Relaxed structures from a DFT study of these cases:
- an O vacancy with added S near the interface of amorphous HfO2 on amorphous In3GaZn2O8
- an O vacancy near the interface of amorphous HfO2 on amorphous In3GaZn2O8

They can include metastable forms and reference structures, such as a clean host or a free molecule. Learned potentials proposed many of the starting structures, and made any amorphous part.

A periodic cell (Ga10Hf40In30O159SZn20, charge +2), relaxed in HSE06:
260
Lattice="11 0 0 0 11 0 0 0 26.6804" pbc="T T T"
O 4.333 5.787 0.336
In 1.734 9.267 0.271
O 5.08 0.027 0.544
O 3.477 8.291 0.749
Ga 0.827 4.099 0.76
O 10.526 5.426 0.913
In 9.638 1.837 0.959
Zn 5.093 1.902 1.086
O 0.422 7.807 1.132
O 7.018 5.323 1.434
Zn 6.925 7.418 1.426
O 7.464 9.665 1.476
O 8.878 7.373 1.581
In 9.64 9.431 1.802
O 0.608 2.614 1.91
O 0.734 10.224 1.92
In 1.905 0.959 1.971
O 1.945 5.059 2.003
In 4.87 9.518 1.972
In 3.682 6.524 2.127
Zn 7.23 0.415 2.256
In 8.904 5.293 2.312
O 3.58 2.16 2.398
Ga 0.753 6.478 2.4
O 9.255 0.44 2.507
O 6.433 2.281 2.535
Zn 5.959 4.138 2.48
O 9.178 3.235 2.739
O 5.404 7.629 2.776
O 3.154 10.424 2.95
Zn 3.034 3.8 3.254
O 2.142 7.341 3.303
O 4.606 5.032 3.479
O 5.835 10.695 3.557
O 10.528 5.946 3.655
In 1.586 9.251 3.707
Zn 4.306 0.878 3.784
Zn 7.835 2.369 3.917
In 0.007 3.408 3.937
O 10.316 9.129 3.883
O 7.926 5.667 4.189
O 0.722 1.323 4.262
In 10.03 0.142 4.545
In 5.836 6.606 4.643
In 9.295 7.411 4.642
O 1.878 3.855 4.8
O 7.339 8.107 4.92
O 8.097 0.667 4.985
In 6.708 9.96 5.338
O 3.612 1.43 5.444
O 7.158 3.072 5.603
O 9.837 3.688 5.616
O 3.926 6.913 5.718
Ga 8.139 4.671 5.77
O 1.932 9.226 5.761
In 2.685 5.256 6.108
In 1.644 1.465 6.167
O 6.354 5.463 6.289
O 4.793 9.77 6.341
Zn 5.539 3.541 6.55
O 9.98 8.085 6.479
Ga 3.459 8.492 6.494
O 10.825 0.164 6.552
Ga 4.338 0.497 6.856
Zn 0.404 9.3 6.946
In 7.689 1.459 6.968
O 3.879 4.052 7.244
O 1.035 5.621 7.25
O 7.456 10.409 7.242
O 8.872 5.477 7.306
O 5.642 1.61 7.464
In 10.597 4.077 7.593
O 2.789 0.483 7.827
Ga 9.182 7.217 7.827
O 0.95 2.429 7.918
O 9.162 2.32 8.074
Zn 6.702 6.002 8.092
O 2.999 8.173 8.325
In 10.479 0.685 8.57
O 6.601 4.032 8.664
Zn 1.384 6.798 8.692
O 7.603 7.66 8.655
O 0.636 9.733 8.906
In 7.071 9.71 9.122
In 4.613 4.354 9.187
O 10.433 7.159 9.2
Zn 2.224 2.148 9.368
In 2.763 10.07 9.379
Zn 5.494 1.335 9.5
O 4.973 10.421 9.604
O 10.14 4.365 9.671
O 2.945 5.432 9.665
O 5.486 6.354 9.705
O 9.113 10.121 9.687
In 8.198 3.304 9.764
O 7.357 1.228 9.858
O 4.103 2.544 10.012
Ga 10.407 8.844 10.145
In 3.77 7.318 10.203
O 10.58 1.254 10.531
O 2.356 0.583 10.711
Ga 9.755 5.92 10.679
O 1.542 7.219 10.699
O 7.996 5.258 11.085
In 6.955 7.047 11.118
O 6.595 9.079 11.132
O 9.127 7.644 11.249
In 8.69 0.584 11.315
O 1.789 3.117 11.254
In 1.746 5.153 11.312
O 3.464 9.017 11.36
Ga 5.079 10.055 11.603
Zn 0.82 0.221 11.808
O 8.715 2.726 11.769
O 0.128 9.406 11.823
In 10.788 2.954 11.922
In 3.486 1.907 12.004
O 10.776 5.181 12.115
O 5.307 0.833 12.257
O 5.38 6.755 12.575
In 1.625 8.084 12.59
O 4.731 3.726 12.687
Zn 8.087 4.294 12.787
O 2.58 6.046 13.002
O 8.511 10.527 13.05
O 10.828 1.23 13.15
In 9.354 8.619 13.08
Ga 4.306 5.479 13.283
S 6.148 3.366 13.513
O 2.532 0.906 13.604
O 5.152 9.847 13.648
O 10.931 7.393 13.732
O 0.895 3.649 13.972
O 7.793 7.64 13.999
Zn 5.925 8.071 13.988
Hf 6.051 0.587 14.335
Hf 0.023 5.467 14.327
O 9.119 4.562 14.367
O 2.489 8.481 14.419
Zn 3.277 10.265 14.358
Zn 9.57 0.467 14.569
Hf 0.995 1.805 14.802
O 4.268 5.327 15.114
O 7.802 0.557 15.328
O 4.87 1.891 15.395
O 0.307 10.752 15.404
Zn 8.188 6.664 15.56
O 10.171 2.22 15.66
Hf 3.139 7.076 15.653
O 4.965 7.95 15.71
O 1.484 5.865 15.803
Hf 5.528 3.915 16.032
O 9.967 5.912 16.141
O 5.645 10.705 16.193
O 2.26 2.158 16.348
O 2.909 10.503 16.291
O 7.306 2.873 16.422
Hf 9.171 3.806 16.363
O 6.776 5.469 16.387
Hf 1.113 9.726 16.883
Hf 4.085 0.938 17.029
O 7.605 7.932 17.084
Hf 7.694 0.98 17.316
O 2.355 7.897 17.326
Hf 5.79 8.938 17.253
O 10.671 8.232 17.443
O 4.262 3.592 17.505
O 0.073 4.081 17.521
Hf 0.482 6.299 17.59
O 9.41 10.723 17.678
Hf 2.009 3.32 17.933
O 8.622 4.728 18.123
O 5.853 1.331 18.323
O 9.113 2.125 18.273
Hf 7.068 6.027 18.352
Hf 8.951 8.851 18.41
O 5.209 7.456 18.475
O 4.41 10.028 18.518
O 7.149 10.083 18.53
O 1.164 10.739 18.567
O 2.037 5.234 18.699
O 3.268 1.845 18.762
O 0.806 2.213 19.184
O 5.948 4.776 19.246
Hf 10.363 0.638 19.301
Hf 9.995 3.736 19.422
Hf 5.136 3.015 19.51
O 10.618 5.921 19.49
O 8.278 7.23 19.535
Hf 3.58 8.247 19.502
O 1.491 7.826 19.861
O 9.939 9.559 20.041
Hf 5.841 10.801 20.076
Hf 2.386 0.763 20.237
O 6.731 2.436 20.553
Hf 1.475 5.86 20.639
O 3.598 6.592 20.649
O 9.713 2.04 20.726
O 8.591 4.562 20.651
O 4.439 1.097 20.798
O 2.644 9.823 20.834
O 4.986 9.114 20.915
O 0.513 0.274 21.074
O 0.36 4.085 21.072
O 4.224 3.745 21.17
Hf 9.257 6.361 21.163
Hf 0.638 9.137 21.26
O 7.268 10.654 21.407
O 2.214 2.018 21.816
O 0.058 7.03 21.89
Hf 7.478 3.505 22
Hf 0.199 2.24 22.136
O 8.023 7.636 22.129
Hf 4.358 5.554 22.252
O 6.378 5.229 22.391
O 2.223 5.684 22.529
Hf 4.116 2.214 22.707
Hf 3.848 9.203 22.664
Hf 8.17 9.551 22.702
O 10.182 9.424 22.843
O 1.919 8.614 22.872
O 8.83 5.349 23.054
O 4.16 0.096 23.168
O 6.176 2.407 23.281
O 8.903 2.638 23.287
O 4.75 7.423 23.274
O 4.013 4.108 23.651
O 0.545 0.734 23.753
Hf 7.258 6.595 23.814
Hf 1.337 6.894 23.843
O 0.408 3.316 23.859
O 7.251 8.659 24.292
O 8.592 10.938 24.279
O 3.204 1.89 24.611
Hf 9.694 4.265 24.588
Hf 7.516 1.734 24.693
Hf 10.493 10.282 24.724
O 6.125 0.227 24.948
O 10.925 5.949 24.917
O 3.736 9.245 24.885
O 5.749 5.849 25.01
O 2.801 6.342 25.058
Hf 4.121 0.168 25.301
Hf 1.151 1.939 25.282
O 0.578 8.538 25.269
O 8.014 3.538 25.492
O 8.437 6.252 25.473
Hf 3.832 4.358 25.619
Hf 4.482 7.422 25.614
Hf 7.281 9.921 26.091
O 10.848 0.593 26.233
O 10.57 3.148 26.224
O 9.29 9.177 26.227
O 2.142 3.555 26.287
Zn 6.729 4.706 26.316
O 5.266 3.203 26.385
Hf 10.039 7.156 26.37
O 2.383 0.325 26.531
O 6.032 8.332 26.59
O 7.93 0.992 26.659

A periodic cell (Ga10Hf40In30O159SZn20, charge +1, net moment 1 μB), relaxed in HSE06:
260
Lattice="11 0 0 0 11 0 0 0 26.6804" pbc="T T T"
O 4.321 5.783 0.33
In 1.712 9.254 0.27
O 5.052 0.021 0.536
O 3.461 8.286 0.737
Ga 0.821 4.082 0.751
O 10.507 5.404 0.91
In 9.631 1.824 0.953
Zn 5.066 1.889 1.082
O 0.397 7.794 1.125
O 7.01 5.313 1.428
Zn 6.905 7.409 1.427
O 7.446 9.655 1.471
O 8.858 7.352 1.585
In 9.626 9.398 1.797
O 0.591 2.601 1.909
O 0.716 10.208 1.924
In 1.889 0.945 1.961
O 1.931 5.053 1.985
In 4.848 9.513 1.963
In 3.661 6.519 2.115
Zn 7.222 0.414 2.255
In 8.885 5.27 2.325
O 3.554 2.16 2.4
Zn 5.931 4.126 2.445
Ga 0.731 6.461 2.393
O 9.245 0.41 2.482
O 6.415 2.274 2.529
O 9.157 3.211 2.751
O 5.378 7.623 2.769
O 3.128 10.415 2.951
Zn 3.019 3.806 3.268
O 2.118 7.338 3.281
O 4.598 5.029 3.456
O 5.803 10.696 3.537
O 10.505 5.932 3.651
In 1.568 9.237 3.722
Zn 4.276 0.877 3.785
Zn 7.777 2.409 3.95
O 10.289 9.096 3.893
In 10.995 3.396 3.957
O 7.901 5.625 4.219
O 0.678 1.31 4.268
In 9.979 0.122 4.513
In 5.794 6.569 4.645
In 9.254 7.38 4.648
O 1.861 3.916 4.793
O 8.046 0.666 4.944
O 7.298 8.083 4.872
In 6.668 9.93 5.304
O 3.533 1.397 5.436
O 9.805 3.668 5.617
O 7.09 3.072 5.663
O 3.883 6.881 5.71
Ga 8.095 4.647 5.821
O 1.9 9.18 5.782
In 1.571 1.301 6.182
In 2.655 5.23 6.189
O 6.328 5.484 6.331
O 4.761 9.738 6.293
O 10.749 0.046 6.51
O 9.904 7.949 6.524
Ga 3.438 8.448 6.535
Ga 4.296 0.455 6.821
Zn 5.528 3.569 6.818
In 7.649 1.407 6.939
Zn 0.344 9.163 6.942
O 7.461 10.347 7.194
O 5.602 1.562 7.421
O 8.817 5.34 7.409
O 1.027 5.522 7.386
O 3.854 4.195 7.472
In 10.573 3.98 7.607
O 2.764 0.408 7.811
O 0.889 2.315 7.891
Ga 9.118 7.09 7.897
O 9.11 2.275 8.061
Zn 6.487 6.019 8.146
O 3.059 8.129 8.359
In 10.378 0.539 8.531
O 7.537 7.589 8.727
O 6.415 4.032 8.756
O 0.611 9.704 8.849
Zn 1.332 6.516 8.979
In 7.09 9.716 9.108
O 10.375 7.025 9.241
Zn 2.179 2.041 9.331
Zn 5.457 1.268 9.444
In 2.714 9.996 9.372
In 4.428 4.406 9.499
O 4.949 10.347 9.589
O 7.331 1.079 9.712
In 8.092 3.32 9.688
O 10.118 4.247 9.721
O 9.156 9.992 9.689
O 5.364 6.36 9.798
O 4.06 2.447 9.922
O 2.738 5.517 10.13
Ga 10.589 8.758 10.229
In 3.671 7.377 10.339
O 10.533 1.152 10.465
O 1.366 7.709 10.648
O 2.36 0.498 10.706
Ga 9.828 5.905 10.737
O 8.05 5.279 11.045
In 7.025 7.087 11.041
O 1.732 2.993 11.146
O 6.667 9.126 11.146
In 8.635 0.53 11.234
O 9.202 7.646 11.339
In 10.69 2.997 11.491
O 3.534 9.033 11.532
O 8.611 2.693 11.641
Ga 5.123 10.072 11.585
Zn 0.836 0.335 11.861
In 3.549 1.911 11.941
In 2.041 4.82 12.033
O 0.035 9.568 11.994
O 10.885 5.174 12.126
O 5.377 0.85 12.189
O 4.121 4.053 12.243
Zn 8.167 4.291 12.742
O 5.654 6.79 12.656
In 1.583 8.211 12.668
O 10.857 1.517 13.079
In 9.34 8.752 13.105
O 8.393 10.693 13.065
O 2.809 6.44 13.216
Ga 4.573 5.499 13.29
O 2.565 0.975 13.549
S 6.257 3.391 13.456
O 5.213 9.927 13.687
O 10.905 7.404 13.768
O 1.247 3.915 13.925
Zn 5.994 8.159 14.018
O 7.871 7.913 14.204
Hf 6.226 0.608 14.271
Zn 3.347 10.363 14.345
O 9.087 4.689 14.364
Hf 10.983 5.524 14.371
Zn 9.666 0.685 14.492
O 2.271 8.718 14.6
Hf 1.108 2.014 14.688
O 4.331 5.354 15.114
O 7.953 0.65 15.333
O 4.969 1.898 15.301
O 0.373 10.948 15.361
O 10.332 2.503 15.548
Hf 3.114 7.088 15.491
Zn 8.242 6.701 15.57
O 4.915 8.021 15.674
O 1.475 5.91 15.834
Hf 5.598 3.915 15.945
O 9.977 5.931 16.215
O 5.838 10.792 16.228
O 2.329 2.272 16.292
O 3.028 10.623 16.288
Hf 9.155 3.873 16.41
O 6.863 5.452 16.368
O 7.331 2.875 16.453
Hf 1.223 9.769 16.703
Hf 4.197 1.067 16.99
O 7.59 7.926 17.105
Hf 5.788 8.96 17.231
Hf 7.7 0.952 17.303
O 2.429 7.882 17.297
O 4.411 3.494 17.45
O 10.728 8.288 17.38
O 0.096 4.122 17.575
Hf 0.567 6.383 17.631
O 9.397 10.716 17.654
Hf 1.999 3.331 17.923
O 9.188 2.128 18.199
O 8.607 4.717 18.189
Hf 7.053 6.052 18.345
O 5.885 1.32 18.362
Hf 8.986 8.839 18.364
O 5.237 7.444 18.451
O 4.437 9.998 18.513
O 1.201 10.719 18.467
O 7.17 10.055 18.551
O 3.293 1.874 18.739
O 2.105 5.227 18.715
Hf 10.415 0.614 19.226
O 0.841 2.182 19.15
O 5.936 4.819 19.285
Hf 10.012 3.717 19.419
Hf 3.567 8.211 19.424
Hf 5.174 3.028 19.499
O 10.637 5.91 19.505
O 8.3 7.22 19.521
O 1.466 7.776 19.791
O 9.967 9.535 20.001
Hf 5.854 10.758 20.063
Hf 2.422 0.725 20.167
O 6.76 2.471 20.554
Hf 1.485 5.827 20.64
O 9.756 1.991 20.685
O 8.648 4.533 20.702
O 3.588 6.608 20.662
O 4.458 1.077 20.775
O 2.654 9.77 20.77
O 5.003 9.084 20.901
O 0.555 0.235 21.017
O 0.412 4.039 21.05
Hf 9.262 6.358 21.146
O 4.228 3.73 21.165
Hf 0.649 9.111 21.214
O 7.269 10.661 21.42
O 2.236 1.968 21.773
O 0.065 7.011 21.889
Hf 7.472 3.518 22.019
Hf 0.233 2.193 22.093
O 8.019 7.626 22.121
Hf 4.353 5.535 22.24
O 6.372 5.231 22.392
O 2.224 5.664 22.535
Hf 3.858 9.171 22.62
Hf 4.117 2.184 22.681
Hf 8.172 9.54 22.689
O 1.923 8.595 22.838
O 10.186 9.42 22.813
O 4.166 0.063 23.145
O 8.819 5.35 23.073
O 6.169 2.391 23.282
O 8.892 2.62 23.28
O 4.758 7.405 23.275
O 4.01 4.084 23.644
O 0.555 0.705 23.731
O 0.404 3.279 23.831
Hf 7.246 6.594 23.81
Hf 1.329 6.889 23.831
O 7.252 8.653 24.285
O 8.592 10.922 24.274
O 3.194 1.855 24.586
Hf 9.7 4.233 24.564
Hf 7.513 1.715 24.683
Hf 10.493 10.263 24.702
O 6.119 0.209 24.947
O 10.913 5.931 24.905
O 3.722 9.223 24.866
O 5.738 5.831 25.006
O 2.791 6.33 25.052
Hf 4.112 0.139 25.28
Hf 1.15 1.918 25.262
O 0.574 8.522 25.254
O 8.017 3.521 25.484
O 8.409 6.255 25.485
Hf 3.829 4.353 25.61
Hf 4.471 7.412 25.602
Hf 7.28 9.904 26.085
O 10.84 0.578 26.21
O 10.572 3.131 26.211
O 9.286 9.157 26.221
O 2.14 3.535 26.274
Zn 6.738 4.701 26.304
O 5.258 3.202 26.395
Hf 10.02 7.129 26.362
O 2.371 0.307 26.521
O 6.022 8.321 26.578
O 7.925 0.979 26.652

A periodic cell (Ga10Hf40In30O159SZn20), relaxed in HSE06:
260
Lattice="11 0 0 0 11 0 0 0 26.6804" pbc="T T T"
O 4.331 5.795 0.324
In 1.712 9.254 0.259
O 5.045 0.034 0.525
Ga 0.822 4.088 0.749
O 3.468 8.297 0.718
O 10.498 5.404 0.907
In 9.627 1.835 0.951
Zn 5.063 1.892 1.104
O 0.401 7.793 1.11
O 7.025 5.318 1.42
Zn 6.896 7.405 1.417
O 7.424 9.681 1.466
O 8.849 7.363 1.56
In 9.603 9.407 1.783
In 1.891 0.953 1.94
O 0.596 2.603 1.907
O 0.692 10.223 1.888
O 1.933 5.076 1.959
In 4.846 9.528 1.956
In 3.654 6.538 2.106
Zn 7.21 0.423 2.301
In 8.89 5.277 2.342
O 3.556 2.159 2.428
Zn 5.934 4.141 2.435
Ga 0.726 6.47 2.393
O 9.23 0.42 2.472
O 6.439 2.294 2.513
O 9.166 3.216 2.76
O 5.373 7.636 2.751
O 3.107 10.419 2.917
Zn 3.022 3.827 3.259
O 2.108 7.369 3.261
O 4.601 5.047 3.435
O 5.763 10.713 3.543
O 10.485 5.982 3.643
In 1.517 9.262 3.679
Zn 4.208 0.854 3.841
O 10.245 9.107 3.869
Zn 7.764 2.454 3.97
In 0.006 3.356 3.987
O 7.885 5.631 4.23
O 0.662 1.279 4.282
In 9.93 0.127 4.505
O 1.851 3.995 4.747
In 5.762 6.59 4.653
In 9.22 7.397 4.65
O 7.267 8.109 4.845
O 7.998 0.688 4.933
In 6.623 9.944 5.315
O 3.471 1.322 5.504
O 9.8 3.683 5.617
O 3.825 6.92 5.646
O 7.064 3.104 5.685
O 1.835 9.316 5.724
Ga 8.083 4.665 5.847
In 1.527 1.091 6.226
In 2.616 5.266 6.198
O 6.317 5.532 6.348
O 4.731 9.717 6.305
O 10.641 0.012 6.499
O 9.882 7.917 6.528
Ga 3.341 8.48 6.488
Ga 4.257 0.408 6.913
In 7.616 1.422 6.947
Zn 5.51 3.597 6.887
Zn 0.307 9.147 6.955
O 7.434 10.358 7.195
O 5.565 1.571 7.406
O 8.818 5.303 7.439
O 1.026 5.524 7.44
O 3.84 4.281 7.494
In 10.602 3.97 7.618
O 2.732 0.269 7.903
O 0.86 2.235 7.877
Ga 9.139 7.04 7.921
O 9.089 2.302 8.042
Zn 6.357 6.057 8.172
O 2.821 8.105 8.215
In 10.308 0.558 8.53
O 7.536 7.556 8.732
O 6.338 4.084 8.797
O 0.481 9.75 8.829
Zn 1.491 6.723 8.942
In 7.039 9.668 9.092
O 10.422 7.034 9.248
Zn 2.168 1.88 9.297
Zn 5.442 1.301 9.435
In 2.616 9.749 9.521
In 4.297 4.46 9.551
O 5.021 10.359 9.569
O 7.312 1.22 9.707
In 8.051 3.365 9.682
O 10.1 4.249 9.722
O 9.043 10.03 9.723
O 5.286 6.405 9.85
O 4.002 2.442 9.856
O 2.652 5.679 10.226
Ga 10.508 8.807 10.24
O 10.486 1.138 10.475
O 2.34 0.42 10.723
Ga 9.851 5.916 10.716
O 1.317 8.049 10.686
In 7.03 7.054 10.979
O 1.695 2.968 11.123
O 8.068 5.285 11.076
In 8.565 0.586 11.238
In 3.811 7.135 11.176
O 6.657 9.064 11.187
O 9.189 7.664 11.312
In 10.679 2.995 11.453
Ga 5.154 10.108 11.538
O 8.626 2.723 11.635
O 3.581 9.101 11.559
Zn 0.795 0.361 11.851
In 3.543 1.924 11.892
O 3.988 4.113 12.04
In 1.998 4.795 12.081
O 10.864 5.223 12.146
O 10.808 9.688 12.081
O 5.369 0.858 12.178
O 5.46 6.686 12.584
Zn 8.279 4.299 12.784
In 1.325 8.315 12.758
O 10.839 1.53 13.108
In 9.126 8.808 13.068
O 8.12 10.758 13.052
O 2.61 6.589 13.158
Ga 4.977 5.02 13.263
O 2.594 1.016 13.546
S 6.445 3.36 13.546
O 5.23 9.908 13.695
O 10.713 7.487 13.848
O 1.244 3.938 13.945
Zn 5.889 8.087 13.967
O 7.746 7.762 14.098
Hf 6.311 0.55 14.225
Zn 3.366 10.376 14.301
O 9.182 4.689 14.42
Hf 10.994 5.591 14.381
Zn 9.725 0.749 14.589
O 2.229 8.761 14.623
Hf 1.152 2.034 14.677
O 4.356 5.277 14.993
O 5.048 1.892 15.304
Hf 3.132 7.025 15.334
O 8.019 0.611 15.374
O 0.429 10.956 15.37
O 10.378 2.479 15.595
Zn 8.283 6.703 15.556
O 4.899 7.97 15.661
O 1.506 5.912 15.819
Hf 5.682 3.878 15.956
O 5.89 10.767 16.217
O 2.375 2.282 16.28
O 10.018 5.963 16.257
O 3.091 10.628 16.264
Hf 9.219 3.879 16.43
O 6.899 5.451 16.366
O 7.393 2.866 16.54
Hf 1.3 9.744 16.665
Hf 4.251 1.07 16.962
O 7.631 7.934 17.064
O 2.463 7.84 17.249
Hf 5.809 8.941 17.195
Hf 7.74 0.945 17.324
O 10.775 8.304 17.381
O 4.455 3.482 17.451
O 0.142 4.117 17.582
Hf 0.643 6.42 17.639
O 9.43 10.709 17.666
Hf 2.044 3.323 17.919
O 9.25 2.11 18.226
O 8.646 4.709 18.206
Hf 7.082 6.041 18.338
Hf 9.021 8.831 18.349
O 5.912 1.291 18.368
O 5.287 7.423 18.441
O 4.467 9.957 18.499
O 7.196 10.023 18.546
O 1.256 10.701 18.457
O 3.335 1.86 18.726
O 2.156 5.214 18.721
Hf 10.47 0.6 19.215
O 0.892 2.168 19.151
O 5.978 4.806 19.283
Hf 10.057 3.705 19.421
Hf 3.601 8.181 19.391
Hf 5.209 3.01 19.491
O 10.678 5.906 19.504
O 8.331 7.213 19.505
O 1.495 7.754 19.755
O 10.001 9.514 19.996
Hf 5.88 10.724 20.044
Hf 2.463 0.702 20.142
O 6.803 2.474 20.544
Hf 1.518 5.811 20.634
O 9.809 1.974 20.693
O 8.699 4.522 20.714
O 3.616 6.598 20.661
O 4.498 1.06 20.764
O 2.692 9.742 20.751
O 5.038 9.059 20.893
O 0.603 0.213 21.01
O 0.462 4.027 21.046
Hf 9.292 6.357 21.131
O 4.263 3.72 21.16
Hf 0.682 9.097 21.194
O 7.297 10.656 21.402
O 2.276 1.952 21.754
O 0.093 7.007 21.881
Hf 7.493 3.521 22.012
Hf 0.282 2.18 22.084
O 8.042 7.622 22.106
Hf 4.374 5.526 22.24
O 6.393 5.234 22.383
O 2.246 5.661 22.536
Hf 3.883 9.162 22.601
Hf 4.143 2.173 22.672
Hf 8.2 9.537 22.67
O 1.948 8.587 22.826
O 10.214 9.419 22.801
O 4.185 0.054 23.132
O 8.838 5.357 23.07
O 6.187 2.389 23.271
O 8.902 2.625 23.279
O 4.782 7.4 23.271
O 4.028 4.075 23.643
O 0.582 0.701 23.723
O 0.417 3.274 23.823
Hf 7.26 6.599 23.8
Hf 1.341 6.889 23.823
O 7.274 8.658 24.267
O 8.609 10.924 24.251
O 3.208 1.849 24.575
Hf 9.711 4.233 24.556
Hf 7.532 1.714 24.671
Hf 10.507 10.268 24.69
O 6.13 0.21 24.937
O 10.926 5.931 24.902
O 3.735 9.221 24.852
O 5.751 5.827 24.999
O 2.802 6.33 25.044
O 0.582 8.526 25.24
Hf 4.121 0.136 25.271
Hf 1.161 1.92 25.259
O 8.026 3.523 25.476
O 8.416 6.257 25.473
Hf 3.838 4.357 25.609
Hf 4.484 7.414 25.592
Hf 7.29 9.913 26.075
O 10.842 0.589 26.194
O 10.582 3.136 26.207
O 9.293 9.166 26.213
O 2.149 3.533 26.274
Zn 6.749 4.7 26.299
O 5.256 3.212 26.413
Hf 10.022 7.128 26.359
O 2.372 0.31 26.506
O 7.944 0.981 26.625
O 6.038 8.323 26.556
